Relaxed structures from a DFT study of MoCl4 adsorbed on Mo(110) precovered with 10.7 O per nm²

They can include metastable forms and reference structures, such as a clean host or a free molecule. Learned potentials proposed many of the starting structures, and made any amorphous part.

A slab (Cl4Mo65O12), relaxed in rev-vdW-DF2 with the first 32 atoms held:
81
Lattice="10.9074 0 0 -3.6358 10.2836 0 0 0 25" pbc="T T F"
Mo 0 0 6
Mo 2.727 0 6
Mo 5.454 0 6
Mo 8.181 0 6
Mo -0.909 2.571 6
Mo 1.818 2.571 6
Mo 4.545 2.571 6
Mo 7.272 2.571 6
Mo -1.818 5.142 6
Mo 0.909 5.142 6
Mo 3.636 5.142 6
Mo 6.363 5.142 6
Mo -2.727 7.713 6
Mo 0 7.713 6
Mo 2.727 7.713 6
Mo 5.454 7.713 6
Mo 0.909 1.285 8.226
Mo 3.636 1.285 8.226
Mo 6.363 1.285 8.226
Mo 9.089 1.285 8.226
Mo 0 3.856 8.226
Mo 2.727 3.856 8.226
Mo 5.454 3.856 8.226
Mo 8.181 3.856 8.226
Mo -0.909 6.427 8.226
Mo 1.818 6.427 8.226
Mo 4.545 6.427 8.226
Mo 7.272 6.427 8.226
Mo -1.818 8.998 8.226
Mo 0.909 8.998 8.226
Mo 3.636 8.998 8.226
Mo 6.363 8.998 8.226
Mo 4.591 2.545 10.445
Mo -0.863 2.562 10.429
Mo -1.733 5.155 10.412
Mo 6.426 5.152 10.447
Mo -2.72 7.702 10.45
Mo 2.736 7.709 10.45
Mo 7.224 10.261 10.44
Mo 2.658 0.017 10.492
Mo 5.42 0.005 10.491
Mo 8.157 0.007 10.528
Mo 7.315 2.547 10.482
Mo 1.879 2.556 10.494
Mo 0.993 5.147 10.471
Mo 3.714 5.127 10.467
Mo 0.018 7.725 10.462
Mo 5.462 7.718 10.461
Mo 0.434 1.275 12.647
Mo 8.572 3.855 12.577
Mo 3.111 3.788 12.681
Mo 5.842 3.871 12.651
Mo 0.406 3.953 12.725
Mo -0.778 6.336 12.686
Mo 7.413 6.341 12.686
Mo 2.013 6.386 12.708
Mo 4.683 6.36 12.72
Mo -1.886 8.856 12.652
Mo 0.827 8.936 12.681
Mo 3.588 8.868 12.675
Mo 5.967 1.245 12.837
Mo 6.33 8.878 12.769
Mo 3.29 1.05 12.855
Mo 8.651 1.252 12.92
O 9.947 2.691 13.62
O 4.586 2.533 13.655
O 7.268 2.701 13.73
O -0.512 7.966 13.816
O 7.245 0.196 13.909
O 3.321 5.413 13.898
O 6.052 5.437 13.904
O 8.74 5.438 13.877
O 0.592 5.535 13.931
O 4.905 7.989 13.916
O 2.149 8.058 13.882
O 10.118 0.241 14
Mo 1.299 0.353 14.735
Cl 1.733 2.917 14.747
Cl 7.803 8.247 14.829
Cl 3.64 0.173 15.226
Cl 0.531 0.737 16.897

A slab (Cl4Mo65O12), relaxed in rev-vdW-DF2 with the first 32 atoms held:
81
Lattice="10.9074 0 0 -3.6358 10.2836 0 0 0 25" pbc="T T F"
Mo 0 0 6
Mo 2.727 0 6
Mo 5.454 0 6
Mo 8.181 0 6
Mo -0.909 2.571 6
Mo 1.818 2.571 6
Mo 4.545 2.571 6
Mo 7.272 2.571 6
Mo -1.818 5.142 6
Mo 0.909 5.142 6
Mo 3.636 5.142 6
Mo 6.363 5.142 6
Mo -2.727 7.713 6
Mo 0 7.713 6
Mo 2.727 7.713 6
Mo 5.454 7.713 6
Mo 0.909 1.285 8.226
Mo 3.636 1.285 8.226
Mo 6.363 1.285 8.226
Mo 9.089 1.285 8.226
Mo 0 3.856 8.226
Mo 2.727 3.856 8.226
Mo 5.454 3.856 8.226
Mo 8.181 3.856 8.226
Mo -0.909 6.427 8.226
Mo 1.818 6.427 8.226
Mo 4.545 6.427 8.226
Mo 7.272 6.427 8.226
Mo -1.818 8.998 8.226
Mo 0.909 8.998 8.226
Mo 3.636 8.998 8.226
Mo 6.363 8.998 8.226
Mo 3.657 5.128 10.448
Mo 7.269 10.245 10.431
Mo -0.896 10.27 10.449
Mo 5.455 0.001 10.462
Mo -0.891 2.537 10.469
Mo 1.838 2.556 10.496
Mo 4.547 2.578 10.476
Mo 7.303 2.551 10.455
Mo -1.755 5.115 10.489
Mo 0.954 5.103 10.487
Mo 6.39 5.134 10.462
Mo -2.683 7.682 10.48
Mo 0.014 7.705 10.465
Mo 2.739 7.703 10.469
Mo 5.473 7.704 10.469
Mo 4.542 10.271 10.469
Mo 0.899 1.086 12.558
Mo 5.629 3.876 12.648
Mo 1.938 6.453 12.626
Mo 6.377 1.248 12.692
Mo 8.315 3.802 12.69
Mo 4.697 6.442 12.693
Mo 7.42 6.357 12.718
Mo -1.746 8.893 12.73
Mo 6.445 8.89 12.709
Mo 0.97 8.972 12.684
Mo 3.722 8.971 12.712
Mo 9.13 1.205 12.762
Mo 3.613 1.342 12.804
Mo 0.214 3.718 12.834
Mo 2.882 3.976 12.769
Mo -0.735 6.32 12.759
O 6.854 2.897 13.85
O 2.231 0.318 13.949
O 4.961 0.344 13.853
O 7.676 0.319 13.891
O 9.565 2.858 13.873
O 8.749 5.414 13.888
O 5.992 5.486 13.883
O 3.232 5.612 13.874
O -0.411 7.957 13.893
O 2.275 8.047 13.854
O 5.038 8.049 13.918
O 7.77 7.958 13.9
Cl 10.433 0.365 14.672
Mo 1.782 2.279 14.664
Cl 4.052 3.036 14.836
Cl 0.723 4.39 15.228
Cl 1.773 1.636 16.896

A slab (Cl4Mo65O12, net moment 0.6 μB), relaxed in rev-vdW-DF2 with the first 32 atoms held:
81
Lattice="10.9074 0 0 -3.6358 10.2836 0 0 0 25" pbc="T T F"
Mo 0 0 6
Mo 2.727 0 6
Mo 5.454 0 6
Mo 8.181 0 6
Mo -0.909 2.571 6
Mo 1.818 2.571 6
Mo 4.545 2.571 6
Mo 7.272 2.571 6
Mo -1.818 5.142 6
Mo 0.909 5.142 6
Mo 3.636 5.142 6
Mo 6.363 5.142 6
Mo -2.727 7.713 6
Mo 0 7.713 6
Mo 2.727 7.713 6
Mo 5.454 7.713 6
Mo 0.909 1.285 8.226
Mo 3.636 1.285 8.226
Mo 6.363 1.285 8.226
Mo 9.089 1.285 8.226
Mo 0 3.856 8.226
Mo 2.727 3.856 8.226
Mo 5.454 3.856 8.226
Mo 8.181 3.856 8.226
Mo -0.909 6.427 8.226
Mo 1.818 6.427 8.226
Mo 4.545 6.427 8.226
Mo 7.272 6.427 8.226
Mo -1.818 8.998 8.226
Mo 0.909 8.998 8.226
Mo 3.636 8.998 8.226
Mo 6.363 8.998 8.226
Mo 1.866 2.57 10.45
Mo -0.882 10.27 10.44
Mo 7.271 10.254 10.44
Mo -0.882 2.545 10.477
Mo 7.285 2.547 10.473
Mo 4.565 2.561 10.456
Mo -1.778 5.1 10.456
Mo 0.927 5.125 10.496
Mo 3.653 5.139 10.473
Mo 6.385 5.146 10.472
Mo -2.708 7.697 10.461
Mo 0.029 7.701 10.466
Mo 2.74 7.703 10.479
Mo 5.461 7.717 10.476
Mo 1.829 10.275 10.474
Mo 4.578 10.253 10.473
Mo 0.997 1.165 12.539
Mo 6.503 1.282 12.628
Mo 7.327 6.306 12.628
Mo -1.757 8.872 12.637
Mo 9.191 1.231 12.737
Mo 2.864 3.81 12.7
Mo 5.545 3.819 12.708
Mo 8.298 3.754 12.696
Mo -0.867 6.305 12.702
Mo 1.905 6.373 12.712
Mo 4.62 6.402 12.723
Mo 0.949 8.983 12.712
Mo 3.666 8.969 12.743
Mo 3.674 1.221 12.79
Mo 0.136 3.77 12.823
Mo 6.458 8.913 12.821
O -0.42 7.935 13.789
O 7.722 0.33 13.884
O 4.197 2.885 13.874
O 6.854 2.879 13.869
O 9.582 2.856 13.914
O 0.479 5.45 13.907
O 3.215 5.445 13.892
O 8.622 5.423 13.863
O 5.957 5.464 13.879
O 5.009 8.024 13.924
O 2.256 8.06 13.888
O 10.546 0.387 13.963
Mo 1.625 0.403 14.812
Cl 1.513 2.932 14.831
Cl -2.931 8.35 14.871
Cl 4.035 0.157 15.079
Cl 0.856 0.684 16.994

A slab (Cl4Mo65O12), relaxed in rev-vdW-DF2 with the first 32 atoms held:
81
Lattice="10.9074 0 0 -3.6358 10.2836 0 0 0 25" pbc="T T F"
Mo 0 0 6
Mo 2.727 0 6
Mo 5.454 0 6
Mo 8.181 0 6
Mo -0.909 2.571 6
Mo 1.818 2.571 6
Mo 4.545 2.571 6
Mo 7.272 2.571 6
Mo -1.818 5.142 6
Mo 0.909 5.142 6
Mo 3.636 5.142 6
Mo 6.363 5.142 6
Mo -2.727 7.713 6
Mo 0 7.713 6
Mo 2.727 7.713 6
Mo 5.454 7.713 6
Mo 0.909 1.285 8.226
Mo 3.636 1.285 8.226
Mo 6.363 1.285 8.226
Mo 9.089 1.285 8.226
Mo 0 3.856 8.226
Mo 2.727 3.856 8.226
Mo 5.454 3.856 8.226
Mo 8.181 3.856 8.226
Mo -0.909 6.427 8.226
Mo 1.818 6.427 8.226
Mo 4.545 6.427 8.226
Mo 7.272 6.427 8.226
Mo -1.818 8.998 8.226
Mo 0.909 8.998 8.226
Mo 3.636 8.998 8.226
Mo 6.363 8.998 8.226
Mo 0.013 0.032 10.423
Mo 2.721 0.01 10.448
Mo 8.17 0.003 10.44
Mo 0.879 5.136 10.448
Mo 1.823 10.278 10.447
Mo 1.815 2.568 10.452
Mo 4.527 2.561 10.465
Mo 7.245 2.579 10.48
Mo 9.976 2.586 10.464
Mo 3.619 5.154 10.508
Mo 6.305 5.179 10.472
Mo 9.047 5.17 10.474
Mo -0.016 7.717 10.462
Mo 2.736 7.709 10.501
Mo 5.409 7.742 10.474
Mo 8.14 7.759 10.484
Mo 9.11 1.438 12.614
Mo 0.858 8.983 12.65
Mo 3.673 1.286 12.709
Mo 6.408 1.276 12.687
Mo 0.928 1.355 12.709
Mo 2.59 3.834 12.694
Mo -0.091 3.933 12.713
Mo 5.353 3.925 12.696
Mo 8.054 4.011 12.72
Mo -1.156 6.447 12.676
Mo 1.732 6.432 12.684
Mo 6.998 6.565 12.719
Mo -1.882 9.067 12.686
Mo 3.685 9.056 12.69
Mo 6.344 9.274 12.654
Mo 4.285 6.318 13.161
O 5.388 7.892 13.749
O 5.105 2.242 13.832
O 7.787 2.3 13.828
O -2.452 7.428 13.838
O 2.338 2.215 13.902
O -0.438 2.279 13.867
O 1.321 4.818 13.884
O -1.427 4.854 13.914
O 6.712 4.927 13.905
O 0.364 7.306 13.896
O -3.19 10.01 13.9
O 3.978 4.589 14
Cl -0.088 9.905 14.786
Mo 1.857 7.996 15.006
Cl 3.205 9.952 14.994
Cl 3.672 6.71 15.686
Cl 0.787 7.477 16.967
